Relaxed structures: P63/mmc Mg(0001) on P6222 NbSi2(0001)

7 cells of Mg(0001) on 3 of NbSi2(0001), with [5-4-10] along [1-100]; the film is strained by −0.3% and −0.3% in the plane and +0.3% along its normal. The learned potential PET-MAD placed the film on the substrate, for up to three pairs of terminations. DFT then relaxed up to 6 Å on each side of the interface, with the rest of the substrate held and the rest of the film rigid, and the same atoms of each slab alone.

The interface (Mg35Nb18Si36), relaxed in r2SCAN+rVV10:
89
Lattice="0 8.2871 0 -7.1768 -4.1436 0 0 0 38.4" pbc="T T F"
Si -4.73 -1.365 7.324
Si -4.846 1.371 7.326
Si -0.061 1.371 7.326
Si -7.123 2.779 7.324
Si -2.338 2.779 7.324
Si -2.454 5.514 7.326
Nb -7.176 0.003 7.386
Nb -2.391 0.003 7.386
Nb -4.784 4.147 7.386
Nb -5.985 -2.069 9.522
Si -3.646 -0.651 9.504
Si -5.931 0.658 9.507
Si -1.146 0.658 9.507
Nb -3.592 2.074 9.522
Si -6.039 3.492 9.504
Si -1.254 3.492 9.504
Si -3.539 4.801 9.507
Nb -1.2 6.218 9.522
Nb -3.588 -2.07 11.689
Si -5.929 -0.653 11.693
Si -1.144 -0.652 11.693
Si -3.637 0.657 11.69
Nb -5.981 2.074 11.689
Nb -1.196 2.074 11.689
Si -3.537 3.491 11.693
Si -6.029 4.801 11.69
Si -1.245 4.801 11.69
Si -4.773 -1.316 13.888
Nb -2.395 -0.001 13.892
Si -4.807 1.315 13.895
Si -0.018 1.313 13.889
Si -7.161 2.824 13.895
Si -2.381 2.823 13.889
Nb -4.792 4.141 13.896
Nb 0 4.144 13.897
Si -2.409 5.46 13.886
Nb -5.986 -2.07 16.06
Si -3.666 -0.652 16.08
Si -1.129 0.645 16.086
Si -5.923 0.663 16.126
Nb -3.598 2.068 16.055
Si -6.047 3.476 16.122
Si -1.274 3.484 16.081
Si -3.522 4.794 16.077
Nb -1.196 6.209 16.053
Nb -1.21 2.068 18.182
Nb -3.598 6.209 18.174
Si -6.011 -3.462 18.288
Si -5.986 -0.678 18.306
Si -1.292 -0.711 18.302
Si -3.48 0.669 18.293
Nb -5.979 2.076 18.279
Si -3.579 3.528 18.296
Si -1.232 4.755 18.296
Mg -4.269 -0.396 20.585
Mg -0.57 0.382 20.604
Mg -2.992 2.325 20.629
Mg -0.105 3.427 20.626
Mg -4.768 4.83 20.608
Mg -1.879 5.892 20.625
Mg -6.03 2.054 21.115
Mg -2.246 -0.867 23.236
Mg -3.25 4.401 23.242
Mg -5.366 -1.507 23.27
Mg -1.227 2.056 23.322
Mg -4.271 1.431 23.388
Mg -6.335 3.875 23.38
Mg -0.248 5.001 23.387
Mg -7.063 -0.892 25.905
Mg -3.988 -0.3 25.905
Mg -0.912 0.292 25.905
Mg -6.038 2.068 25.905
Mg -2.962 2.66 25.905
Mg -5.013 5.028 25.905
Mg -1.937 5.62 25.905
Mg -5.355 -1.486 28.506
Mg -2.279 -0.894 28.506
Mg -4.33 1.474 28.506
Mg -1.254 2.066 28.506
Mg -6.38 3.842 28.506
Mg -3.304 4.434 28.506
Mg -0.229 5.026 28.506
Mg -7.064 -0.893 31.127
Mg -3.989 -0.301 31.127
Mg -0.913 0.291 31.127
Mg -6.039 2.067 31.127
Mg -2.963 2.659 31.127
Mg -5.014 5.027 31.127
Mg -1.938 5.619 31.127

The strained slab of P63/mmc Mg(0001) alone (Mg35), relaxed in r2SCAN+rVV10:
35
Lattice="0 8.2871 0 -7.1768 -4.1436 0 0 0 24" pbc="T T F"
Mg -7.089 -0.928 6.74
Mg -4.014 -0.336 6.741
Mg -0.938 0.256 6.741
Mg -6.064 2.032 6.742
Mg -2.989 2.624 6.74
Mg -5.039 4.992 6.741
Mg -1.963 5.584 6.741
Mg -5.364 -1.498 9.409
Mg -2.288 -0.906 9.408
Mg -4.338 1.462 9.408
Mg -1.263 2.054 9.408
Mg -6.389 3.83 9.408
Mg -3.314 4.421 9.409
Mg -0.238 5.013 9.408
Mg -7.084 -0.913 11.997
Mg -4.008 -0.321 11.997
Mg -0.932 0.271 11.997
Mg -6.058 2.047 11.997
Mg -2.983 2.639 11.997
Mg -5.033 5.007 11.997
Mg -1.957 5.599 11.997
Mg -5.375 -1.506 14.598
Mg -2.299 -0.914 14.598
Mg -4.35 1.453 14.598
Mg -1.274 2.045 14.598
Mg -6.4 3.821 14.598
Mg -3.325 4.413 14.598
Mg -0.249 5.005 14.598
Mg -7.085 -0.914 17.219
Mg -4.009 -0.322 17.219
Mg -0.933 0.27 17.219
Mg -6.06 2.046 17.219
Mg -2.984 2.638 17.219
Mg -5.034 5.006 17.219
Mg -1.959 5.598 17.219
